Relaxed surfaces of Sc7GeS5 (Cmcm)

Miller indices refer to the conventional cell with roughly a = 3.7 Å, b = 12.1 Å, c = 21.6 Å. A slab's termination, or an adsorbate's site, needn't be the most stable one. Unless it was free, the lattice is the bulk crystal's, which may come from another functional.

A (130) slab (6 Ge, 30 S and 42 Sc atoms), relaxed in RPBE with the first 34 atoms held:
78
Lattice="8.2956 0 0 0 21.8323 0 0 0 23.6976" pbc="T T F"
Sc 1.654 5.458 10.206
Ge 7.211 5.458 10.231
Sc 7.316 14.802 10.328
Sc 7.316 17.946 10.328
Sc 4.861 3.886 10.614
Sc 4.861 7.03 10.614
Sc 2.228 16.374 10.735
Ge 4.966 16.374 10.71
S 2.366 3.12 10.863
S 2.366 7.796 10.863
Sc 8.121 2.522 11.07
Sc 8.121 8.394 11.07
S 5.679 1.581 11.368
S 5.679 9.335 11.368
Sc 3.19 0.811 11.623
Sc 3.19 10.105 11.623
S 0.67 0 11.849
S 0.67 10.916 11.849
Sc 6.445 11.728 12.074
Sc 6.445 21.021 12.074
S 3.957 12.497 12.33
S 3.957 20.251 12.33
Sc 1.514 13.438 12.628
Sc 1.514 19.31 12.628
S 7.269 14.037 12.834
S 7.269 18.712 12.834
Ge 4.669 5.458 12.987
Sc 7.408 5.458 12.962
Sc 4.774 14.802 13.084
Sc 4.774 17.946 13.084
Sc 2.319 3.886 13.37
Sc 2.319 7.03 13.37
Ge 2.424 16.374 13.467
Sc 7.981 16.374 13.491
Ge 1.401 5.458 7.375
Sc 4.078 5.458 7.748
S 4.868 3.058 7.917
S 4.868 7.858 7.917
Sc 7.412 3.894 8.032
Sc 7.412 7.022 8.032
S 8.196 1.511 8.437
S 8.196 9.405 8.437
Sc 2.353 2.481 8.489
Sc 2.353 8.436 8.489
Sc 5.682 0.852 9.02
Sc 5.682 10.064 9.02
S 3.181 10.953 8.962
S 3.181 21.796 8.962
S 6.47 12.548 9.391
S 6.47 20.2 9.391
Sc 0.694 11.643 9.508
Sc 0.694 21.106 9.508
S 1.508 14.088 9.883
S 1.508 18.66 9.883
Sc 4 13.277 10.007
Sc 4 19.471 10.007
Sc 5.636 2.361 13.69
Sc 5.636 8.555 13.69
S 8.127 3.172 13.815
S 8.127 7.744 13.815
Sc 0.646 0.727 14.189
Sc 0.646 10.189 14.189
S 3.165 1.632 14.306
S 3.165 9.284 14.306
S 6.454 0.037 14.736
S 6.454 10.879 14.736
Sc 3.953 11.768 14.678
Sc 3.953 20.98 14.678
Sc 7.282 13.397 15.208
Sc 7.282 19.352 15.208
S 1.439 12.427 15.261
S 1.439 20.321 15.261
Sc 2.224 14.81 15.665
Sc 2.224 17.938 15.665
S 4.767 13.975 15.781
S 4.767 18.774 15.781
Sc 5.558 16.374 15.949
Ge 8.235 16.374 16.323

A (130) slab with N added as an adsorbate (6 Ge, 1 N, 30 S and 42 Sc atoms), relaxed in RPBE with the first 48 atoms held:
79
Lattice="8.2956 0 0 0 21.8323 0 0 0 23.6976" pbc="T T F"
Ge 1.401 5.458 6.125
Sc 4.078 5.458 6.498
S 4.868 3.058 6.667
S 4.868 7.858 6.667
Sc 7.412 3.894 6.782
Sc 7.412 7.022 6.782
S 8.196 1.511 7.187
Sc 2.353 2.481 7.239
Sc 2.353 8.436 7.239
S 8.196 9.405 7.187
S 3.181 10.953 7.712
S 3.181 21.796 7.712
Sc 5.682 0.852 7.77
Sc 5.682 10.064 7.77
S 6.47 12.548 8.141
S 6.47 20.2 8.141
Sc 0.694 11.643 8.258
Sc 0.694 21.106 8.258
S 1.508 14.088 8.633
S 1.508 18.66 8.633
Sc 4 13.277 8.757
Sc 4 19.471 8.757
Sc 1.654 5.458 8.956
Ge 7.211 5.458 8.981
Sc 7.316 14.802 9.078
Sc 7.316 17.946 9.078
Sc 4.861 3.886 9.364
Sc 4.861 7.03 9.364
Sc 2.228 16.374 9.485
Ge 4.966 16.374 9.46
S 2.366 3.12 9.613
S 2.366 7.796 9.613
Sc 8.121 2.522 9.82
Sc 8.121 8.394 9.82
S 5.679 1.581 10.118
S 5.679 9.335 10.118
Sc 3.19 0.811 10.373
Sc 3.19 10.105 10.373
S 0.67 0 10.599
S 0.67 10.916 10.599
Sc 6.445 11.728 10.824
Sc 6.445 21.021 10.824
S 3.957 12.497 11.08
S 3.957 20.251 11.08
Sc 1.514 13.438 11.378
Sc 1.514 19.31 11.378
S 7.269 14.037 11.584
S 7.269 18.712 11.584
N 1.309 5.458 11.296
Sc 7.6 5.458 11.683
Sc 4.787 14.787 11.869
Sc 4.787 17.962 11.869
Sc 2.318 3.864 11.968
Ge 4.697 5.458 11.96
Sc 2.318 7.051 11.968
Ge 2.43 16.374 12.143
Sc 7.975 16.374 12.276
Sc 5.596 2.399 12.441
Sc 5.596 8.516 12.441
S 8.093 3.095 12.636
S 8.093 7.821 12.636
Sc 0.64 0.656 12.954
Sc 0.64 10.26 12.954
S 3.154 1.588 13.057
S 3.154 9.328 13.057
Sc 3.959 11.793 13.433
Sc 3.959 20.955 13.433
S 6.444 0.022 13.478
S 6.444 10.894 13.478
S 1.447 12.458 14.01
Sc 7.285 13.409 13.964
Sc 7.284 19.34 13.964
S 1.446 20.29 14.01
Sc 2.239 14.831 14.386
Sc 2.239 17.918 14.386
S 4.772 13.984 14.555
S 4.772 18.765 14.555
Sc 5.582 16.374 14.728
Ge 8.256 16.374 15.088

A (130) slab with N added as an adsorbate (6 Ge, 1 N, 30 S and 42 Sc atoms), relaxed in RPBE with the first 48 atoms held:
79
Lattice="8.2956 0 0 0 21.8323 0 0 0 23.6976" pbc="T T F"
Ge 1.401 5.458 6.125
Sc 4.078 5.458 6.498
S 4.868 3.058 6.667
S 4.868 7.858 6.667
Sc 7.412 3.894 6.782
Sc 7.412 7.022 6.782
S 8.196 1.511 7.187
Sc 2.353 2.481 7.239
Sc 2.353 8.436 7.239
S 8.196 9.405 7.187
S 3.181 10.953 7.712
S 3.181 21.796 7.712
Sc 5.682 0.852 7.77
Sc 5.682 10.064 7.77
S 6.47 12.548 8.141
S 6.47 20.2 8.141
Sc 0.694 11.643 8.258
Sc 0.694 21.106 8.258
S 1.508 14.088 8.633
S 1.508 18.66 8.633
Sc 4 13.277 8.757
Sc 4 19.471 8.757
Sc 1.654 5.458 8.956
Ge 7.211 5.458 8.981
Sc 7.316 14.802 9.078
Sc 7.316 17.946 9.078
Sc 4.861 3.886 9.364
Sc 4.861 7.03 9.364
Sc 2.228 16.374 9.485
Ge 4.966 16.374 9.46
S 2.366 3.12 9.613
S 2.366 7.796 9.613
Sc 8.121 2.522 9.82
Sc 8.121 8.394 9.82
S 5.679 1.581 10.118
S 5.679 9.335 10.118
Sc 3.19 0.811 10.373
Sc 3.19 10.105 10.373
S 0.67 0 10.599
S 0.67 10.916 10.599
Sc 6.445 11.728 10.824
Sc 6.445 21.021 10.824
S 3.957 12.497 11.08
S 3.957 20.251 11.08
Sc 1.514 13.438 11.378
Sc 1.514 19.31 11.378
S 7.269 14.037 11.584
S 7.269 18.712 11.584
Sc 7.387 5.458 11.686
Sc 4.79 14.771 11.824
Sc 4.791 17.978 11.824
Sc 2.323 3.814 12.003
Ge 4.612 5.458 11.981
Sc 2.323 7.102 12.003
Ge 2.481 16.375 12.187
Sc 8.043 16.374 12.189
Sc 5.632 2.384 12.444
Sc 5.632 8.532 12.444
S 8.133 3.181 12.534
S 8.133 7.735 12.534
Sc 0.624 0.736 12.933
Sc 0.624 10.18 12.933
S 3.147 1.635 13.032
S 3.147 9.281 13.032
Sc 3.97 11.695 13.39
Sc 3.969 21.053 13.391
S 6.46 0.044 13.459
S 6.46 10.872 13.459
S 1.443 12.444 14.01
Sc 7.364 13.596 14.019
Sc 7.366 19.146 14.022
S 1.443 20.305 14.01
S 4.827 13.872 14.432
S 4.828 18.877 14.432
Sc 2.315 14.876 14.604
Sc 2.317 17.875 14.606
Sc 5.151 16.374 14.912
Ge 7.997 16.375 14.952
N 3.225 16.374 15.519

A (130) slab (6 Ge, 30 S and 42 Sc atoms), relaxed in RPBE with the first 48 atoms held:
78
Lattice="8.2956 0 0 0 21.8323 0 0 0 23.6976" pbc="T T F"
Ge 1.401 5.458 6.125
Sc 4.078 5.458 6.498
S 4.868 3.058 6.667
S 4.868 7.858 6.667
Sc 7.412 3.894 6.782
Sc 7.412 7.022 6.782
S 8.196 1.511 7.187
Sc 2.353 2.481 7.239
Sc 2.353 8.436 7.239
S 8.196 9.405 7.187
S 3.181 10.953 7.712
S 3.181 21.796 7.712
Sc 5.682 0.852 7.77
Sc 5.682 10.064 7.77
S 6.47 12.548 8.141
S 6.47 20.2 8.141
Sc 0.694 11.643 8.258
Sc 0.694 21.106 8.258
S 1.508 14.088 8.633
S 1.508 18.66 8.633
Sc 4 13.277 8.757
Sc 4 19.471 8.757
Sc 1.654 5.458 8.956
Ge 7.211 5.458 8.981
Sc 7.316 14.802 9.078
Sc 7.316 17.946 9.078
Sc 4.861 3.886 9.364
Sc 4.861 7.03 9.364
Sc 2.228 16.374 9.485
Ge 4.966 16.374 9.46
S 2.366 3.12 9.613
S 2.366 7.796 9.613
Sc 8.121 2.522 9.82
Sc 8.121 8.394 9.82
S 5.679 1.581 10.118
S 5.679 9.335 10.118
Sc 3.19 0.811 10.373
Sc 3.19 10.105 10.373
S 0.67 0 10.599
S 0.67 10.916 10.599
Sc 6.445 11.728 10.824
Sc 6.445 21.021 10.824
S 3.957 12.497 11.08
S 3.957 20.251 11.08
Sc 1.514 13.438 11.378
Sc 1.514 19.31 11.378
S 7.269 14.037 11.584
S 7.269 18.712 11.584
Sc 7.398 5.458 11.687
Sc 4.787 14.79 11.875
Sc 4.787 17.958 11.875
Sc 2.333 3.804 12.006
Ge 4.617 5.458 11.984
Sc 2.333 7.113 12.006
Ge 2.424 16.374 12.139
Sc 7.97 16.374 12.275
Sc 5.628 2.389 12.442
Sc 5.628 8.526 12.442
S 8.137 3.176 12.541
S 8.137 7.74 12.541
Sc 0.636 0.723 12.938
Sc 0.637 10.193 12.938
S 3.16 1.609 13.044
S 3.16 9.307 13.044
Sc 3.959 11.778 13.431
Sc 3.959 20.97 13.431
S 6.451 0.045 13.486
S 6.451 10.871 13.486
S 1.441 12.429 14.008
Sc 7.285 13.39 13.959
Sc 7.285 19.357 13.959
S 1.441 20.319 14.008
Sc 2.235 14.816 14.374
Sc 2.235 17.932 14.373
S 4.773 13.978 14.549
S 4.773 18.77 14.549
Sc 5.591 16.374 14.725
Ge 8.266 16.375 15.088

A (130) slab with H added as an adsorbate (6 Ge, 1 H, 30 S and 42 Sc atoms), relaxed in RPBE with the first 48 atoms held:
79
Lattice="8.2956 0 0 0 21.8323 0 0 0 23.6976" pbc="T T F"
Ge 1.401 5.458 6.125
Sc 4.078 5.458 6.498
S 4.868 3.058 6.667
S 4.868 7.858 6.667
Sc 7.412 3.894 6.782
Sc 7.412 7.022 6.782
S 8.196 1.511 7.187
Sc 2.353 2.481 7.239
Sc 2.353 8.436 7.239
S 8.196 9.405 7.187
S 3.181 10.953 7.712
S 3.181 21.796 7.712
Sc 5.682 0.852 7.77
Sc 5.682 10.064 7.77
S 6.47 12.548 8.141
S 6.47 20.2 8.141
Sc 0.694 11.643 8.258
Sc 0.694 21.106 8.258
S 1.508 14.088 8.633
S 1.508 18.66 8.633
Sc 4 13.277 8.757
Sc 4 19.471 8.757
Sc 1.654 5.458 8.956
Ge 7.211 5.458 8.981
Sc 7.316 14.802 9.078
Sc 7.316 17.946 9.078
Sc 4.861 3.886 9.364
Sc 4.861 7.03 9.364
Sc 2.228 16.374 9.485
Ge 4.966 16.374 9.46
S 2.366 3.12 9.613
S 2.366 7.796 9.613
Sc 8.121 2.522 9.82
Sc 8.121 8.394 9.82
S 5.679 1.581 10.118
S 5.679 9.335 10.118
Sc 3.19 0.811 10.373
Sc 3.19 10.105 10.373
S 0.67 0 10.599
S 0.67 10.916 10.599
Sc 6.445 11.728 10.824
Sc 6.445 21.021 10.824
S 3.957 12.497 11.08
S 3.957 20.251 11.08
Sc 1.514 13.438 11.378
Sc 1.514 19.31 11.378
S 7.269 14.037 11.584
S 7.269 18.712 11.584
Sc 7.395 5.458 11.69
Sc 4.784 14.787 11.864
Sc 4.784 17.962 11.864
Sc 2.329 3.805 12.007
Ge 4.615 5.458 11.982
Sc 2.329 7.11 12.007
Ge 2.429 16.374 12.15
Sc 7.96 16.374 12.262
Sc 5.632 2.381 12.444
Sc 5.632 8.536 12.444
S 8.136 3.172 12.542
S 8.136 7.744 12.542
Sc 0.636 0.712 12.943
Sc 0.636 10.204 12.943
S 3.156 1.616 13.043
S 3.156 9.3 13.043
Sc 3.957 11.75 13.415
Sc 3.958 20.998 13.415
S 6.455 0.034 13.482
S 6.455 10.882 13.482
S 1.446 12.445 14.017
Sc 7.324 13.456 13.979
Sc 7.324 19.293 13.978
S 1.446 20.302 14.017
Sc 2.266 14.847 14.419
Sc 2.266 17.9 14.419
S 4.792 13.93 14.519
S 4.792 18.818 14.519
Sc 5.455 16.374 14.714
Ge 8.171 16.373 15.038
H 3.312 16.375 15.352

A (130) slab with H added as an adsorbate (6 Ge, 1 H, 30 S and 42 Sc atoms), relaxed in RPBE with the first 48 atoms held:
79
Lattice="8.2956 0 0 0 21.8323 0 0 0 23.6976" pbc="T T F"
Ge 1.401 5.458 6.125
Sc 4.078 5.458 6.498
S 4.868 3.058 6.667
S 4.868 7.858 6.667
Sc 7.412 3.894 6.782
Sc 7.412 7.022 6.782
S 8.196 1.511 7.187
Sc 2.353 2.481 7.239
Sc 2.353 8.436 7.239
S 8.196 9.405 7.187
S 3.181 10.953 7.712
S 3.181 21.796 7.712
Sc 5.682 0.852 7.77
Sc 5.682 10.064 7.77
S 6.47 12.548 8.141
S 6.47 20.2 8.141
Sc 0.694 11.643 8.258
Sc 0.694 21.106 8.258
S 1.508 14.088 8.633
S 1.508 18.66 8.633
Sc 4 13.277 8.757
Sc 4 19.471 8.757
Sc 1.654 5.458 8.956
Ge 7.211 5.458 8.981
Sc 7.316 14.802 9.078
Sc 7.316 17.946 9.078
Sc 4.861 3.886 9.364
Sc 4.861 7.03 9.364
Sc 2.228 16.374 9.485
Ge 4.966 16.374 9.46
S 2.366 3.12 9.613
S 2.366 7.796 9.613
Sc 8.121 2.522 9.82
Sc 8.121 8.394 9.82
S 5.679 1.581 10.118
S 5.679 9.335 10.118
Sc 3.19 0.811 10.373
Sc 3.19 10.105 10.373
S 0.67 0 10.599
S 0.67 10.916 10.599
Sc 6.445 11.728 10.824
Sc 6.445 21.021 10.824
S 3.957 12.497 11.08
S 3.957 20.251 11.08
Sc 1.514 13.438 11.378
Sc 1.514 19.31 11.378
S 7.269 14.037 11.584
S 7.269 18.712 11.584
H 1.318 5.458 11.398
Sc 7.45 5.458 11.667
Sc 4.787 14.791 11.878
Sc 4.787 17.958 11.878
Sc 2.348 3.798 11.992
Ge 4.65 5.458 12.011
Sc 2.348 7.118 11.992
Ge 2.424 16.374 12.139
Sc 7.972 16.374 12.276
Sc 5.616 2.438 12.433
Sc 5.616 8.479 12.433
S 8.144 3.166 12.55
S 8.144 7.75 12.55
Sc 0.645 0.712 12.939
Sc 0.645 10.204 12.939
S 3.172 1.601 13.057
S 3.172 9.315 13.057
Sc 3.971 11.779 13.432
Sc 3.971 20.97 13.432
S 6.457 0.05 13.479
S 6.457 10.866 13.479
S 1.446 12.433 14.008
Sc 7.287 13.39 13.958
Sc 7.287 19.358 13.958
S 1.446 20.316 14.008
Sc 2.24 14.817 14.375
Sc 2.24 17.932 14.375
S 4.778 13.979 14.551
S 4.778 18.77 14.551
Sc 5.598 16.374 14.725
Ge 8.271 16.374 15.091

A (130) slab with OH added as an adsorbate (6 Ge, 1 H, 1 O, 30 S and 42 Sc atoms), relaxed in RPBE with the first 48 atoms held:
80
Lattice="8.2956 0 0 0 21.8323 0 0 0 23.6976" pbc="T T F"
Ge 1.401 5.458 6.125
Sc 4.078 5.458 6.498
S 4.868 3.058 6.667
S 4.868 7.858 6.667
Sc 7.412 3.894 6.782
Sc 7.412 7.022 6.782
S 8.196 1.511 7.187
Sc 2.353 2.481 7.239
Sc 2.353 8.436 7.239
S 8.196 9.405 7.187
S 3.181 10.953 7.712
S 3.181 21.796 7.712
Sc 5.682 0.852 7.77
Sc 5.682 10.064 7.77
S 6.47 12.548 8.141
S 6.47 20.2 8.141
Sc 0.694 11.643 8.258
Sc 0.694 21.106 8.258
S 1.508 14.088 8.633
S 1.508 18.66 8.633
Sc 4 13.277 8.757
Sc 4 19.471 8.757
Sc 1.654 5.458 8.956
Ge 7.211 5.458 8.981
Sc 7.316 14.802 9.078
Sc 7.316 17.946 9.078
Sc 4.861 3.886 9.364
Sc 4.861 7.03 9.364
Sc 2.228 16.374 9.485
Ge 4.966 16.374 9.46
S 2.366 3.12 9.613
S 2.366 7.796 9.613
Sc 8.121 2.522 9.82
Sc 8.121 8.394 9.82
S 5.679 1.581 10.118
S 5.679 9.335 10.118
Sc 3.19 0.811 10.373
Sc 3.19 10.105 10.373
S 0.67 0 10.599
S 0.67 10.916 10.599
Sc 6.445 11.728 10.824
Sc 6.445 21.021 10.824
S 3.957 12.497 11.08
S 3.957 20.251 11.08
Sc 1.514 13.438 11.378
Sc 1.514 19.31 11.378
S 7.269 14.037 11.584
S 7.269 18.712 11.584
Sc 7.399 5.458 11.689
Sc 4.782 14.787 11.868
Sc 4.782 17.962 11.868
Sc 2.33 3.81 12.005
Ge 4.619 5.458 11.983
Sc 2.33 7.106 12.005
Ge 2.43 16.374 12.167
Sc 7.959 16.374 12.262
Sc 5.635 2.389 12.441
Sc 5.636 8.527 12.441
S 8.14 3.175 12.541
S 8.14 7.741 12.541
Sc 0.644 0.718 12.939
Sc 0.644 10.198 12.939
S 3.161 1.627 13.042
S 3.161 9.289 13.042
Sc 3.968 11.729 13.405
Sc 3.967 21.02 13.405
S 6.465 0.044 13.477
S 6.465 10.873 13.477
S 1.46 12.44 14.019
Sc 7.337 13.45 13.974
Sc 7.337 19.301 13.973
S 1.46 20.308 14.019
Sc 2.244 14.847 14.434
Sc 2.244 17.902 14.433
S 4.816 13.901 14.491
S 4.816 18.849 14.492
Sc 5.428 16.375 14.74
Ge 8.13 16.374 15.037
O 3.311 16.374 15.665
H 3.086 16.376 16.61

A (130) slab (8 Ge, 40 S and 56 Sc atoms), relaxed in r2SCAN:
104
Lattice="8.2037 0 0 0 21.5737 0 0 0 26.3307" pbc="T T F"
Ge 1.347 5.393 7.463
Sc 3.992 5.393 7.746
S 4.782 3.038 7.969
S 4.782 7.749 7.969
Sc 7.277 3.886 8.126
Sc 7.277 6.901 8.126
S 8.09 1.52 8.469
Sc 2.293 2.524 8.544
Sc 2.293 8.263 8.544
S 8.09 9.267 8.469
Sc 5.613 0.892 9.035
Sc 5.613 9.895 9.035
S 3.141 10.8 8.996
S 3.141 21.56 8.996
S 6.402 12.352 9.405
S 6.402 20.009 9.405
Sc 0.676 11.486 9.491
Sc 0.676 20.875 9.491
Sc 3.971 13.182 9.947
S 1.476 13.9 9.858
S 1.476 18.46 9.858
Sc 3.971 19.178 9.947
Sc 1.647 5.393 10.212
Ge 4.945 16.18 10.341
Ge 7.13 5.393 10.371
Sc 7.223 14.569 10.38
Sc 7.223 17.791 10.38
Sc 4.769 3.841 10.58
Sc 4.769 6.946 10.58
Sc 2.188 16.18 10.701
Sc 8.002 2.517 11.012
S 2.314 3.091 10.962
S 2.314 7.696 10.962
Sc 8.002 8.27 11.012
S 5.592 1.595 11.413
S 5.592 9.192 11.413
Sc 3.135 0.788 11.577
Sc 3.135 9.999 11.577
S 0.65 0.022 11.846
S 0.65 10.765 11.846
Sc 6.362 11.581 11.99
Sc 6.362 20.779 11.99
S 3.914 12.332 12.282
S 3.914 20.029 12.282
Sc 1.537 13.299 12.504
Sc 1.537 19.061 12.504
S 7.222 13.842 12.777
S 7.222 18.519 12.777
Sc 4.768 14.632 12.905
Sc 4.768 17.728 12.905
Ge 4.536 5.393 12.959
Sc 7.252 5.393 13.045
Sc 7.971 16.18 13.286
Sc 2.251 3.845 13.425
Sc 2.251 6.942 13.425
Ge 2.483 16.18 13.371
S 8.001 3.055 13.554
S 8.001 7.732 13.554
Sc 5.482 2.512 13.826
Sc 5.482 8.275 13.826
S 3.104 1.545 14.049
S 3.104 9.242 14.049
Sc 0.656 0.795 14.341
Sc 0.656 9.992 14.341
S 6.369 10.809 14.484
S 6.369 21.552 14.484
Sc 3.884 11.575 14.754
Sc 3.884 20.786 14.754
S 1.427 12.382 14.918
S 1.427 19.978 14.918
Sc 7.221 13.304 15.319
Sc 7.221 19.057 15.319
S 4.705 13.878 15.368
S 4.705 18.482 15.368
Sc 4.831 5.393 15.63
Sc 2.249 14.628 15.751
Sc 2.249 17.733 15.751
Sc 8 3.783 15.951
Ge 2.074 5.393 15.99
Sc 8 7.004 15.951
Ge 8.093 16.18 15.96
Sc 5.372 16.18 16.118
Sc 3.048 2.395 16.384
Sc 3.048 8.392 16.384
S 5.543 3.113 16.473
S 5.543 7.673 16.473
Sc 6.343 0.699 16.839
Sc 6.343 10.088 16.839
S 0.617 1.565 16.926
S 0.617 9.222 16.926
S 3.878 0.013 17.334
S 3.878 10.773 17.334
Sc 1.405 11.679 17.296
Sc 1.405 20.682 17.296
Sc 4.726 13.31 17.787
Sc 4.726 19.05 17.787
S 7.133 12.306 17.861
S 7.133 20.054 17.861
Sc 7.945 14.673 18.205
Sc 7.945 17.688 18.205
S 2.237 13.825 18.361
S 2.237 18.536 18.361
Sc 3.027 16.18 18.585
Ge 5.672 16.18 18.868

A (013) slab (8 Ge, 40 S and 56 Sc atoms), relaxed in r2SCAN:
104
Lattice="3.7074 0 0 0 42.1295 0 0 0 27.2592" pbc="T T F"
Sc 0 26.93 7.498
Sc 0 33.471 7.614
Sc 1.854 36.504 7.603
Sc 0 39.607 7.733
S 1.854 2.858 8.138
Sc 0 1.098 8.251
S 0 24.758 8.512
S 1.854 28.046 8.645
S 1.854 6.327 8.696
S 0 31.226 8.732
Ge 1.854 41.187 8.862
S 1.854 34.37 8.985
Sc 0 4.485 9.068
S 1.854 9.904 9.056
S 0 37.496 9.059
Sc 0 8.044 9.207
S 1.854 13.482 9.325
Sc 0 11.665 9.569
S 1.854 17.059 9.59
Ge 1.854 20.868 9.656
Sc 0 15.237 9.804
Sc 0 18.952 9.865
Sc 1.854 25.809 10.025
Sc 0 22.752 10.072
Sc 0 28.949 10.201
Sc 1.854 32.147 10.273
Sc 0 35.345 10.431
Sc 1.854 38.635 10.471
Sc 1.854 2.397 10.761
Sc 0 41.59 10.872
Sc 1.854 6.067 11.307
S 0 7.86 11.651
Sc 1.854 9.654 11.746
S 1.854 30.026 11.684
S 0 33.167 11.874
Ge 0 4.041 11.961
S 0 11.431 12.027
Sc 1.854 13.246 12.021
S 1.854 36.322 12.022
Ge 0 26.35 12.097
S 0 39.422 12.151
S 0 15.097 12.27
Sc 1.854 16.941 12.283
S 1.854 0.45 12.366
S 0 18.772 12.383
Sc 1.854 20.646 12.395
S 0 22.475 12.63
Sc 1.854 24.302 12.736
Sc 1.854 27.984 13.147
Sc 0 31.024 13.21
Sc 1.854 33.998 13.537
Sc 0 37.3 13.581
Sc 0 1.578 13.722
Sc 1.854 40.405 13.678
Sc 1.854 4.552 14.049
Sc 0 7.592 14.112
Sc 0 11.273 14.524
S 1.854 13.101 14.63
Sc 0 14.929 14.864
S 1.854 16.804 14.877
S 0 35.126 14.893
Sc 0 18.635 14.976
S 1.854 20.479 14.989
S 1.854 38.284 15.109
Ge 1.854 9.226 15.162
Sc 0 22.33 15.239
S 1.854 24.145 15.233
S 0 41.383 15.238
Ge 1.854 31.535 15.298
S 1.854 2.408 15.386
Sc 0 25.921 15.514
S 0 5.55 15.575
S 1.854 27.715 15.608
Sc 0 29.508 15.953
Sc 1.854 36.115 16.387
Sc 0 33.179 16.498
Sc 1.854 0.231 16.828
Sc 0 39.07 16.788
Sc 0 3.429 16.987
Sc 1.854 6.627 17.059
Sc 0 9.767 17.234
Sc 1.854 12.823 17.187
Sc 1.854 16.624 17.395
Sc 1.854 20.339 17.455
Ge 0 14.708 17.603
S 0 18.516 17.669
Sc 1.854 23.91 17.69
S 0 22.093 17.935
Sc 1.854 27.531 18.052
S 0 25.672 18.203
Sc 1.854 31.091 18.192
S 1.854 40.21 18.2
S 0 1.206 18.274
Ge 0 36.518 18.397
S 1.854 4.35 18.527
S 0 7.529 18.614
S 0 29.248 18.564
S 1.854 10.818 18.747
Sc 1.854 34.478 19.008
S 0 32.718 19.121
Sc 1.854 38.099 19.526
Sc 1.854 2.104 19.646
Sc 0 41.201 19.656
Sc 1.854 8.646 19.761

A (025) slab (6 Ge, 30 S and 42 Sc atoms), relaxed in r2SCAN with the first 35 atoms held:
78
Lattice="3.7074 0 0 1.8537 37.078 0 0 0 27.6918" pbc="T T F"
S 3.707 31.216 11.562
Sc 1.854 22.29 11.783
S 1.854 34.336 11.869
Sc 3.707 9.303 11.954
S 1.854 0.377 12.176
S 1.854 11.086 12.289
Ge 1.854 7.216 12.362
S 3.707 3.492 12.538
Sc 1.854 25.975 12.519
Sc 3.707 12.825 12.788
Sc 3.707 28.994 12.778
S 1.854 14.642 12.967
Sc 1.854 31.972 13.223
Sc 3.707 16.417 13.294
Sc 3.707 35.239 13.496
S 1.854 18.249 13.623
Sc 3.707 1.259 13.751
Sc 1.854 4.526 14.023
Sc 3.707 20.081 13.953
S 1.854 21.856 14.279
Sc 3.707 7.504 14.468
Sc 3.707 23.673 14.458
Sc 1.854 10.523 14.727
S 3.707 33.007 14.708
Ge 1.854 29.282 14.885
S 1.854 25.412 14.958
S 1.854 36.122 15.071
Sc 3.707 27.195 15.293
S 1.854 2.163 15.378
Sc 1.854 14.208 15.463
S 3.707 5.282 15.685
S 3.707 15.991 15.798
Ge 3.707 12.121 15.871
S 1.854 8.397 16.048
Sc 3.707 30.881 16.028
Sc 1.854 34.885 7.615
Sc 1.854 0.746 7.8
Sc 1.854 4.454 8.534
S 3.707 6.242 8.552
S 1.854 32.523 8.616
Ge 3.707 2.34 8.948
S 3.707 35.667 9.07
S 3.707 9.722 9.337
Sc 1.854 7.842 9.549
Sc 1.854 11.443 9.895
S 3.707 13.315 9.981
Sc 1.854 30.452 10.174
Sc 3.707 33.408 10.204
Sc 1.854 36.735 10.476
Sc 1.854 15.065 10.578
S 3.707 16.904 10.565
Sc 1.854 2.611 10.991
Sc 3.707 5.602 11.133
S 1.854 28.142 11.136
Sc 1.854 18.633 11.23
S 3.707 20.463 11.246
Ge 3.707 24.217 11.773
Sc 1.854 17.844 15.992
Sc 1.854 33.888 16.249
S 3.707 19.561 16.668
Sc 1.854 21.389 16.674
Sc 3.707 36.833 16.785
Sc 3.707 3.07 17.034
Sc 1.854 6.233 17.337
S 3.707 23.163 17.263
Sc 3.707 9.306 17.369
Sc 1.854 25.051 17.358
Sc 1.854 28.647 17.683
S 3.707 26.766 17.903
S 3.707 0.83 18.259
Ge 3.707 34.151 18.289
S 1.854 3.973 18.542
S 3.707 30.253 18.633
Sc 1.854 32.035 18.668
S 3.707 7.196 18.908
Sc 1.854 35.707 19.449
Sc 1.854 1.746 19.751
Sc 3.707 4.865 19.917
